Relaxed structures from a DFT study of the etch step (*N)2SiF2 + HF(g) + NH3(g) → (*N)SiF3 + *NH + NH3(g) (HF breaking the Si-N back bond, with NH3 as the proton's relay; once the site has reacted with 1 HF) on amorphous Si3N4 with 4.3 NH2 and 4.3 NH per nm²

They can include metastable forms, forms that only their symmetry keeps from distorting, and reference structures, such as a clean host or a free molecule. Many lattices were held, and may come from another functional. Learned potentials proposed many of the starting structures, and made any amorphous part.

A slab (3 F, 31 H, 46 N and 31 Si atoms), relaxed in r2SCAN+rVV10 with the first 39 atoms held:
111
Lattice="10.7284 0 0 0.5929 10.8538 0 0 0 25" pbc="T T F"
H 2.188 4.547 6
H 5.754 2.33 6.18
H 10.494 4.261 6.169
H 3.997 7.335 6.398
H 6.981 8.052 6.418
H 3.483 2.948 6.589
H 6.258 10.457 6.727
H 5.228 4.859 6.786
Si 1.007 4.577 6.898
H 1.956 8.568 7.009
H 10.335 1.802 7.179
N 3.734 6.919 7.282
Si 5.192 1.868 7.478
N 3.711 2.662 7.536
N 8.811 6.255 7.483
H 2.967 10.382 7.474
N 5.474 0.144 7.553
H 8.732 0.884 7.606
H 11.187 8.916 7.608
N 0.959 6.191 7.706
Si 7.428 7.49 7.714
N 8.138 0.096 7.828
Si 4.791 5.75 7.882
Si 2.231 7.385 7.867
N 10.335 8.554 8.019
N 1.193 3.546 8.275
Si 10.277 6.88 8.401
N 3.258 10.443 8.433
Si 10.619 2.415 8.501
N 6.178 6.616 8.522
Si 6.697 0.455 8.707
N 6.376 2.136 8.839
Si 2.889 3.427 8.774
Si 9.291 9.658 8.783
Si 8.696 4.95 8.914
N 7.897 8.588 8.904
N 9.094 3.269 8.985
N 3.942 4.813 9.137
N 2.371 7.853 9.543
Si 2.258 0.789 9.62
N 0.538 1.143 9.561
Si 3.497 9.259 9.629
Si 7.488 3.028 9.846
N 9.809 5.972 9.778
N 7.281 4.742 9.902
N 3.04 2.273 10.02
N 4.992 8.625 10.002
Si 6.651 8.919 10.048
Si 6.452 6.214 10.218
N 7.11 10.531 10.344
N 9.649 10.528 10.317
Si 3.975 5.114 10.814
N 3.432 10.555 10.802
Si 10.527 0.275 10.905
H 0.236 3.69 10.933
Si 1.985 7.096 11.127
N 7.073 7.595 11.1
N 5.05 6.299 11.255
N 2.388 5.388 11.401
Si 10.048 5.743 11.441
N 7.737 2.417 11.456
Si 8.431 10.335 11.517
Si 3.685 2.45 11.617
N 4.672 3.788 11.563
N 10.31 4.044 11.626
Si 4.711 7.959 11.625
N 0.964 9.695 11.616
N 0.396 7.056 11.735
N 3.048 8.034 12.149
N 4.753 1.254 12.205
N 10.509 1.395 12.256
Si 9.354 2.737 12.261
Si 4.378 10.711 12.263
H 5.157 3.979 12.44
Si 10.653 8.568 12.423
N 8.978 8.864 12.38
Si 6.435 1.751 12.563
N 8.789 6.044 12.555
Si 7.945 7.507 12.555
N 5.272 9.29 12.594
N 2.327 2.782 12.697
Si 2.141 9.403 12.846
N 7.388 0.373 12.911
Si 2.211 4.488 12.883
Si 1.286 1.479 13.242
H 8.568 5.299 13.21
N 2.341 0.03 13.291
H 5.793 9.14 13.453
H 7.893 10.661 13.744
N 6.163 2.856 13.829
F 0.992 4.928 13.818
N 9.014 3.254 13.879
F 3.405 4.977 13.853
N 0.881 8.792 13.877
N 7.019 7.623 14.02
H 6.884 3.474 14.167
H 6.326 6.898 14.175
H 9.883 3.518 14.338
H 8.561 2.56 14.463
H 5.394 2.718 14.48
H 1.022 8.047 14.547
N 0.799 1.821 14.871
H 7.589 7.697 14.856
H 10.692 1.309 15.135
H 1.546 1.531 15.499
F 4.028 2.377 15.863
H 1.467 3.744 15.954
H 2.527 4.993 16.006
H 3.369 3.101 16.118
N 2.298 4.1 16.427
H 2.08 4.243 17.406

A slab (3 F, 31 H, 46 N and 31 Si atoms), relaxed in r2SCAN+rVV10 with the first 39 atoms held:
111
Lattice="10.7284 0 0 0.5929 10.8538 0 0 0 25" pbc="T T F"
H 2.188 4.547 6
H 5.754 2.33 6.18
H 10.494 4.261 6.169
H 3.997 7.335 6.398
H 6.981 8.052 6.418
H 3.483 2.948 6.589
H 6.258 10.457 6.727
H 5.228 4.859 6.786
Si 1.007 4.577 6.898
H 1.956 8.568 7.009
H 10.335 1.802 7.179
N 3.734 6.919 7.282
Si 5.192 1.868 7.478
N 3.711 2.662 7.536
N 8.811 6.255 7.483
H 2.967 10.382 7.474
N 5.474 0.144 7.553
H 8.732 0.884 7.606
H 11.187 8.916 7.608
N 0.959 6.191 7.706
Si 7.428 7.49 7.714
N 8.138 0.096 7.828
Si 4.791 5.75 7.882
Si 2.231 7.385 7.867
N 10.335 8.554 8.019
N 1.193 3.546 8.275
Si 10.277 6.88 8.401
N 3.258 10.443 8.433
Si 10.619 2.415 8.501
N 6.178 6.616 8.522
Si 6.697 0.455 8.707
N 6.376 2.136 8.839
Si 2.889 3.427 8.774
Si 9.291 9.658 8.783
Si 8.696 4.95 8.914
N 7.897 8.588 8.904
N 9.094 3.269 8.985
N 3.942 4.813 9.137
N 2.371 7.853 9.543
Si 2.258 0.789 9.62
N 0.538 1.144 9.562
Si 3.497 9.259 9.628
Si 7.488 3.027 9.846
N 9.81 5.971 9.779
N 7.281 4.742 9.902
N 3.041 2.272 10.019
N 4.992 8.625 10.002
Si 6.65 8.92 10.048
Si 6.451 6.214 10.218
N 7.11 10.531 10.344
N 9.648 10.53 10.317
Si 3.975 5.113 10.814
N 3.434 10.555 10.802
Si 10.527 0.275 10.905
H 0.235 3.689 10.935
Si 1.985 7.097 11.128
N 7.071 7.595 11.1
N 5.049 6.299 11.255
N 2.388 5.388 11.401
Si 10.048 5.743 11.442
N 7.737 2.416 11.457
Si 8.431 10.336 11.517
Si 3.686 2.45 11.616
N 4.674 3.787 11.561
N 10.31 4.043 11.628
Si 4.711 7.959 11.625
N 0.964 9.693 11.613
N 0.397 7.056 11.735
N 3.047 8.034 12.149
N 4.754 1.254 12.203
N 10.51 1.394 12.258
Si 9.354 2.736 12.263
Si 4.377 10.712 12.264
H 5.155 3.979 12.441
Si 10.653 8.568 12.421
N 8.978 8.863 12.377
Si 6.436 1.75 12.562
N 8.79 6.045 12.557
Si 7.944 7.507 12.554
N 5.271 9.289 12.595
N 2.328 2.783 12.695
Si 2.14 9.405 12.845
N 7.39 0.374 12.913
Si 2.21 4.487 12.882
Si 1.287 1.48 13.243
H 8.574 5.303 13.217
N 2.34 0.03 13.29
H 5.798 9.145 13.451
H 7.885 10.657 13.742
N 6.16 2.853 13.831
F 0.997 4.93 13.822
F 3.41 4.976 13.848
N 9.015 3.25 13.883
N 0.877 8.797 13.875
N 7.02 7.628 14.022
H 6.876 3.473 14.174
H 6.307 6.919 14.164
H 9.888 3.497 14.343
H 8.56 2.551 14.461
H 5.385 2.71 14.474
H 1.017 8.058 14.552
N 0.811 1.835 14.871
H 7.592 7.668 14.858
H 10.736 1.286 15.163
H 1.586 1.593 15.486
F 3.955 2.309 15.813
H 1.476 3.81 15.999
H 2.607 4.994 15.985
H 3.349 3.068 16.096
N 2.343 4.123 16.434
H 2.173 4.297 17.417

A slab (3 F, 31 H, 46 N and 31 Si atoms), relaxed in r2SCAN+rVV10 with the first 39 atoms held:
111
Lattice="10.7284 0 0 0.5929 10.8538 0 0 0 25" pbc="T T F"
H 2.188 4.547 6
H 5.754 2.33 6.18
H 10.494 4.261 6.169
H 3.997 7.335 6.398
H 6.981 8.052 6.418
H 3.483 2.948 6.589
H 6.258 10.457 6.727
H 5.228 4.859 6.786
Si 1.007 4.577 6.898
H 1.956 8.568 7.009
H 10.335 1.802 7.179
N 3.734 6.919 7.282
Si 5.192 1.868 7.478
N 3.711 2.662 7.536
N 8.811 6.255 7.483
H 2.967 10.382 7.474
N 5.474 0.144 7.553
H 8.732 0.884 7.606
H 11.187 8.916 7.608
N 0.959 6.191 7.706
Si 7.428 7.49 7.714
N 8.138 0.096 7.828
Si 4.791 5.75 7.882
Si 2.231 7.385 7.867
N 10.335 8.554 8.019
N 1.193 3.546 8.275
Si 10.277 6.88 8.401
N 3.258 10.443 8.433
Si 10.619 2.415 8.501
N 6.178 6.616 8.522
Si 6.697 0.455 8.707
N 6.376 2.136 8.839
Si 2.889 3.427 8.774
Si 9.291 9.658 8.783
Si 8.696 4.95 8.914
N 7.897 8.588 8.904
N 9.094 3.269 8.985
N 3.942 4.813 9.137
N 2.371 7.853 9.543
Si 2.258 0.791 9.618
N 0.539 1.147 9.563
Si 3.493 9.256 9.628
Si 7.486 3.028 9.848
N 9.807 5.975 9.78
N 7.282 4.744 9.903
N 3.047 2.27 10.016
N 4.99 8.626 10
Si 6.647 8.923 10.042
Si 6.451 6.215 10.22
N 7.109 10.532 10.345
N 9.648 10.536 10.313
Si 3.977 5.108 10.814
N 3.426 10.555 10.803
Si 10.527 0.28 10.906
H 0.24 3.684 10.947
Si 1.991 7.087 11.126
N 7.054 7.607 11.113
N 5.051 6.294 11.254
N 2.396 5.384 11.408
Si 10.05 5.739 11.443
N 7.731 2.415 11.459
N 4.693 3.78 11.549
Si 8.434 10.335 11.512
Si 3.688 2.454 11.614
N 10.301 4.04 11.626
Si 4.721 7.955 11.625
N 0.964 9.695 11.606
N 0.401 7.052 11.732
N 3.052 8.036 12.138
N 4.749 1.251 12.21
N 10.509 1.391 12.264
Si 9.349 2.738 12.272
Si 4.375 10.711 12.253
H 5.157 3.989 12.433
Si 10.659 8.564 12.413
N 8.988 8.864 12.366
Si 6.433 1.75 12.565
N 8.785 6.046 12.553
Si 7.953 7.513 12.552
N 5.244 9.285 12.619
N 2.336 2.791 12.686
Si 2.14 9.399 12.828
N 7.376 0.363 12.906
Si 2.226 4.497 12.908
Si 1.283 1.509 13.246
H 8.59 5.309 13.228
N 2.334 0.028 13.295
H 5.92 9.186 13.369
F 1 4.949 13.81
F 3.438 4.967 13.848
H 7.952 10.681 13.762
N 6.162 2.827 13.853
N 8.998 3.254 13.883
N 0.888 8.788 13.869
N 7.049 7.676 14.031
H 6.849 3.491 14.175
H 6.325 6.983 14.2
H 8.508 2.565 14.445
H 5.338 2.761 14.444
H 9.882 3.436 14.359
H 1.039 8.025 14.519
N 0.83 1.954 14.835
H 7.649 7.703 14.849
H 3.696 10.638 15.148
H 0.194 1.341 15.328
H 1.612 2.216 15.429
F 3.881 2.414 15.799
H 3.863 1.408 15.932
H 5.129 10.238 15.866
N 4.284 10.788 15.979
H 3.796 10.436 16.795

A slab (3 F, 28 H, 45 N and 31 Si atoms), relaxed in r2SCAN+rVV10 with the first 39 atoms held:
107
Lattice="10.7284 0 0 0.5929 10.8538 0 0 0 25" pbc="T T F"
H 2.188 4.547 6
H 5.754 2.33 6.18
H 10.494 4.261 6.169
H 3.997 7.335 6.398
H 6.981 8.052 6.418
H 3.483 2.948 6.589
H 6.258 10.457 6.727
H 5.228 4.859 6.786
Si 1.007 4.577 6.898
H 1.956 8.568 7.009
H 10.335 1.802 7.179
N 3.734 6.919 7.282
Si 5.192 1.868 7.478
N 3.711 2.662 7.536
N 8.811 6.255 7.483
H 2.967 10.382 7.474
N 5.474 0.144 7.553
H 8.732 0.884 7.606
H 11.187 8.916 7.608
N 0.959 6.191 7.706
Si 7.428 7.49 7.714
N 8.138 0.096 7.828
Si 4.791 5.75 7.882
Si 2.231 7.385 7.867
N 10.335 8.554 8.019
N 1.193 3.546 8.275
Si 10.277 6.88 8.401
N 3.258 10.443 8.433
Si 10.619 2.415 8.501
N 6.178 6.616 8.522
Si 6.697 0.455 8.707
N 6.376 2.136 8.839
Si 2.889 3.427 8.774
Si 9.291 9.658 8.783
Si 8.696 4.95 8.914
N 7.897 8.588 8.904
N 9.094 3.269 8.985
N 3.942 4.813 9.137
N 2.371 7.853 9.543
N 0.521 1.115 9.549
Si 2.245 0.791 9.626
Si 3.488 9.259 9.627
Si 7.494 3.024 9.842
N 9.809 5.965 9.782
N 7.277 4.734 9.899
N 4.98 8.62 10
Si 6.642 8.909 10.044
N 2.976 2.297 10.076
Si 6.438 6.197 10.215
N 7.103 10.525 10.345
N 9.645 10.494 10.325
Si 3.923 5.107 10.815
N 3.412 10.554 10.809
Si 10.528 0.232 10.896
H 0.367 3.683 11.128
N 2.291 5.432 11.119
Si 1.943 7.12 11.073
N 7.061 7.579 11.091
N 5.039 6.27 11.251
Si 10.048 5.723 11.447
N 7.737 2.41 11.457
Si 8.42 10.314 11.52
N 4.572 3.8 11.634
Si 4.7 7.926 11.611
N 0.957 9.658 11.646
Si 3.616 2.451 11.691
N 10.328 4.035 11.695
N 11.106 7.042 11.758
H 1.933 5.07 11.996
N 3.037 7.98 12.138
N 4.726 1.241 12.219
N 10.509 1.351 12.244
Si 9.366 2.711 12.273
Si 4.37 10.673 12.262
N 8.953 8.848 12.399
Si 6.419 1.733 12.541
H 5.072 4.034 12.486
N 8.767 6.022 12.544
Si 10.627 8.542 12.45
Si 7.921 7.485 12.55
N 5.277 9.256 12.575
N 7.379 0.365 12.91
N 2.332 2.598 12.916
Si 2.137 9.299 12.87
H 8.545 5.287 13.208
Si 1.229 1.265 13.286
N 2.946 10.75 13.334
H 5.76 9.092 13.454
H 7.866 10.646 13.736
N 6.167 2.839 13.825
N 9.011 3.182 13.903
N 0.861 8.734 13.902
F 3.424 4.85 13.977
N 6.994 7.585 14.019
H 6.903 3.442 14.16
H 6.302 6.857 14.167
Si 2.455 3.618 14.257
H 9.83 3.557 14.373
H 8.563 2.493 14.494
H 5.432 2.678 14.499
H 0.982 7.98 14.567
F 1.121 4.365 14.681
N 0.735 1.532 14.905
H 7.563 7.654 14.855
H 10.478 1.533 15.114
F 3.122 2.969 15.543
H 1.245 1.005 15.601

A slab (3 F, 28 H, 45 N and 31 Si atoms), relaxed in r2SCAN+rVV10 with the first 39 atoms held:
107
Lattice="10.7284 0 0 0.5929 10.8538 0 0 0 25" pbc="T T F"
H 2.188 4.547 6
H 5.754 2.33 6.18
H 10.494 4.261 6.169
H 3.997 7.335 6.398
H 6.981 8.052 6.418
H 3.483 2.948 6.589
H 6.258 10.457 6.727
H 5.228 4.859 6.786
Si 1.007 4.577 6.898
H 1.956 8.568 7.009
H 10.335 1.802 7.179
N 3.734 6.919 7.282
Si 5.192 1.868 7.478
N 3.711 2.662 7.536
N 8.811 6.255 7.483
H 2.967 10.382 7.474
N 5.474 0.144 7.553
H 8.732 0.884 7.606
H 11.187 8.916 7.608
N 0.959 6.191 7.706
Si 7.428 7.49 7.714
N 8.138 0.096 7.828
Si 4.791 5.75 7.882
Si 2.231 7.385 7.867
N 10.335 8.554 8.019
N 1.193 3.546 8.275
Si 10.277 6.88 8.401
N 3.258 10.443 8.433
Si 10.619 2.415 8.501
N 6.178 6.616 8.522
Si 6.697 0.455 8.707
N 6.376 2.136 8.839
Si 2.889 3.427 8.774
Si 9.291 9.658 8.783
Si 8.696 4.95 8.914
N 7.897 8.588 8.904
N 9.094 3.269 8.985
N 3.942 4.813 9.137
N 2.371 7.853 9.543
Si 2.254 0.797 9.626
N 0.528 1.125 9.559
Si 3.481 9.261 9.631
N 9.815 5.961 9.778
Si 7.489 3.024 9.851
N 7.281 4.738 9.906
N 4.976 8.628 10.001
Si 6.638 8.914 10.039
N 3.002 2.3 10.065
Si 6.437 6.201 10.214
N 7.107 10.525 10.344
N 9.646 10.494 10.318
Si 3.94 5.099 10.818
N 3.401 10.557 10.815
Si 10.526 0.229 10.891
H 0.361 3.673 11.074
Si 1.955 7.109 11.077
N 7.049 7.588 11.093
N 2.315 5.421 11.152
N 5.04 6.276 11.251
Si 10.065 5.711 11.44
N 7.719 2.41 11.47
Si 8.425 10.305 11.514
Si 4.704 7.934 11.614
N 0.956 9.656 11.64
Si 3.635 2.468 11.681
N 4.637 3.801 11.651
N 10.335 4.017 11.662
N 0.387 7.034 11.753
H 1.997 5.081 12.056
N 3.04 7.986 12.137
N 4.73 1.238 12.181
N 10.487 1.339 12.251
Si 9.355 2.722 12.28
Si 4.36 10.684 12.267
Si 10.632 8.533 12.441
N 8.962 8.837 12.383
N 8.79 6.028 12.543
Si 7.926 7.486 12.541
Si 6.412 1.698 12.56
H 4.946 4.149 12.553
N 5.262 9.266 12.587
N 7.384 0.34 12.907
N 2.348 2.594 12.851
Si 2.131 9.298 12.869
H 8.386 5.243 13.037
Si 1.252 1.296 13.195
N 2.917 10.758 13.345
H 5.778 9.114 13.45
H 7.924 10.633 13.746
N 9.057 3.177 13.918
N 0.855 8.73 13.898
N 6.237 2.651 14.011
N 6.994 7.579 14.004
F 3.421 4.588 14.064
H 6.263 6.884 14.128
H 8.094 3.324 14.202
H 9.643 3.951 14.216
H 5.29 2.894 14.28
Si 2.305 3.425 14.372
H 0.977 7.977 14.562
F 1.127 4.48 14.681
N 0.912 1.94 14.801
H 6.662 2.207 14.818
H 7.562 7.582 14.844
H 10.668 2.238 14.929
H 1.208 1.357 15.576
F 3.116 2.851 15.641

A slab (3 F, 28 H, 45 N and 31 Si atoms), relaxed in r2SCAN+rVV10 with the first 39 atoms held:
107
Lattice="10.7284 0 0 0.5929 10.8538 0 0 0 25" pbc="T T F"
H 2.188 4.547 6
H 5.754 2.33 6.18
H 10.494 4.26 6.169
H 3.997 7.335 6.398
H 6.981 8.052 6.418
H 3.483 2.948 6.589
H 6.258 10.457 6.727
H 5.228 4.858 6.786
Si 1.007 4.578 6.898
H 1.956 8.568 7.009
H 10.335 1.802 7.178
N 3.734 6.919 7.282
Si 5.192 1.868 7.478
N 3.711 2.662 7.536
N 8.811 6.255 7.483
H 2.967 10.382 7.474
N 5.474 0.144 7.553
H 8.732 0.884 7.606
H 11.187 8.916 7.608
N 0.959 6.191 7.706
Si 7.428 7.49 7.714
N 8.138 0.096 7.828
Si 4.791 5.75 7.882
Si 2.231 7.385 7.867
N 10.335 8.554 8.019
N 1.193 3.546 8.276
Si 10.277 6.88 8.401
N 3.258 10.443 8.433
Si 10.619 2.415 8.501
N 6.178 6.616 8.522
Si 6.696 0.455 8.708
N 6.376 2.136 8.84
Si 2.89 3.427 8.774
Si 9.291 9.658 8.783
Si 8.696 4.95 8.914
N 7.897 8.588 8.904
N 9.094 3.269 8.985
N 3.942 4.813 9.137
N 2.371 7.853 9.543
N 0.521 1.115 9.549
Si 2.244 0.791 9.625
Si 3.488 9.259 9.627
Si 7.494 3.024 9.842
N 9.809 5.964 9.782
N 7.277 4.733 9.898
N 4.98 8.62 10
Si 6.642 8.909 10.044
N 2.975 2.297 10.077
Si 6.438 6.197 10.214
N 7.103 10.525 10.345
N 9.644 10.494 10.325
Si 3.923 5.108 10.815
N 3.412 10.554 10.808
Si 10.528 0.232 10.895
H 0.369 3.682 11.133
N 2.29 5.432 11.117
Si 1.942 7.12 11.073
N 7.062 7.579 11.09
N 5.039 6.27 11.251
Si 10.048 5.722 11.447
N 7.737 2.41 11.457
Si 8.42 10.314 11.52
N 4.57 3.8 11.636
Si 4.699 7.926 11.611
N 0.957 9.657 11.643
Si 3.614 2.451 11.692
N 10.327 4.035 11.697
N 11.106 7.041 11.76
H 1.935 5.071 11.996
N 3.037 7.98 12.138
N 4.725 1.242 12.219
N 10.508 1.35 12.243
Si 9.365 2.71 12.273
Si 4.371 10.673 12.26
Si 10.626 8.542 12.45
N 8.953 8.848 12.398
Si 6.419 1.733 12.54
H 5.073 4.034 12.485
N 8.765 6.021 12.543
Si 7.921 7.485 12.55
N 5.278 9.257 12.573
N 7.378 0.365 12.91
N 2.329 2.598 12.918
Si 2.137 9.3 12.869
H 8.54 5.284 13.203
Si 1.227 1.263 13.287
N 2.946 10.75 13.332
H 5.756 9.093 13.455
H 7.864 10.647 13.736
N 6.167 2.84 13.824
N 9.012 3.181 13.904
N 0.86 8.739 13.901
F 3.409 4.857 13.972
N 6.996 7.586 14.02
H 6.904 3.441 14.159
H 6.309 6.855 14.176
Si 2.457 3.614 14.261
H 9.828 3.566 14.37
H 8.566 2.494 14.499
H 5.433 2.679 14.498
H 0.978 7.992 14.574
F 1.121 4.346 14.705
N 0.737 1.52 14.908
H 7.567 7.667 14.854
H 10.48 1.554 15.118
F 3.145 2.965 15.536
H 1.231 0.973 15.599

A slab (3 F, 28 H, 45 N and 31 Si atoms), relaxed in r2SCAN+rVV10 with the first 39 atoms held:
107
Lattice="10.7284 0 0 0.5929 10.8538 0 0 0 25" pbc="T T F"
H 2.188 4.547 6
H 5.754 2.33 6.18
H 10.494 4.261 6.169
H 3.997 7.335 6.398
H 6.981 8.052 6.418
H 3.483 2.948 6.589
H 6.258 10.457 6.727
H 5.228 4.859 6.786
Si 1.007 4.577 6.898
H 1.956 8.568 7.009
H 10.335 1.802 7.179
N 3.734 6.919 7.282
Si 5.192 1.868 7.478
N 3.711 2.662 7.536
N 8.811 6.255 7.483
H 2.967 10.382 7.474
N 5.474 0.144 7.553
H 8.732 0.884 7.606
H 11.187 8.916 7.608
N 0.959 6.191 7.706
Si 7.428 7.49 7.714
N 8.138 0.096 7.828
Si 4.791 5.75 7.882
Si 2.231 7.385 7.867
N 10.335 8.554 8.019
N 1.193 3.546 8.275
Si 10.277 6.88 8.401
N 3.258 10.443 8.433
Si 10.619 2.415 8.501
N 6.178 6.616 8.522
Si 6.697 0.455 8.707
N 6.376 2.136 8.839
Si 2.889 3.427 8.774
Si 9.291 9.658 8.783
Si 8.696 4.95 8.914
N 7.897 8.588 8.904
N 9.094 3.269 8.985
N 3.942 4.813 9.137
N 2.371 7.853 9.543
Si 2.246 0.796 9.621
N 0.521 1.126 9.561
Si 3.472 9.262 9.64
N 9.809 5.968 9.783
Si 7.489 3.028 9.851
N 7.282 4.745 9.908
N 4.973 8.639 9.996
Si 6.625 8.926 10.011
N 2.995 2.294 10.061
Si 6.42 6.203 10.218
N 7.103 10.528 10.34
N 9.644 10.496 10.31
Si 3.931 5.09 10.816
N 3.377 10.562 10.818
Si 10.524 0.22 10.89
H 0.377 3.673 11.139
Si 1.984 7.118 11.086
N 6.963 7.635 11.138
N 2.312 5.425 11.153
N 5.025 6.265 11.233
Si 10.072 5.721 11.447
N 7.721 2.413 11.471
Si 8.425 10.277 11.499
N 4.614 3.785 11.635
Si 4.778 7.933 11.631
N 0.951 9.646 11.64
Si 3.618 2.454 11.681
N 10.325 4.025 11.688
N 0.411 7.027 11.76
H 2.006 5.097 12.066
N 3.08 8.009 12.135
N 4.705 1.219 12.207
N 10.465 1.326 12.258
Si 9.348 2.722 12.279
N 8.963 8.81 12.336
Si 4.314 10.675 12.285
Si 10.629 8.519 12.433
Si 6.393 1.707 12.537
H 4.953 4.099 12.537
N 8.791 6.035 12.545
Si 7.903 7.471 12.564
N 5.221 9.265 12.696
N 2.321 2.586 12.846
H 6.185 9.555 12.845
N 7.263 0.261 12.87
Si 2.123 9.282 12.876
H 8.42 5.236 13.048
Si 1.231 1.285 13.204
N 2.888 10.75 13.354
H 8.134 10.805 13.789
N 6.225 2.701 13.925
N 9.021 3.217 13.889
N 0.84 8.722 13.898
H 6.667 3.606 13.986
F 3.351 4.638 14.019
N 6.966 7.373 13.987
H 6.179 7.967 14.201
H 9.693 3.828 14.333
H 5.35 2.685 14.431
Si 2.314 3.427 14.359
H 8.367 2.776 14.518
H 0.956 7.971 14.566
F 1.097 4.413 14.741
N 0.941 1.875 14.836
H 7.414 7.025 14.822
H 10.72 2.167 15.047
H 1.297 1.27 15.568
F 3.173 2.854 15.591
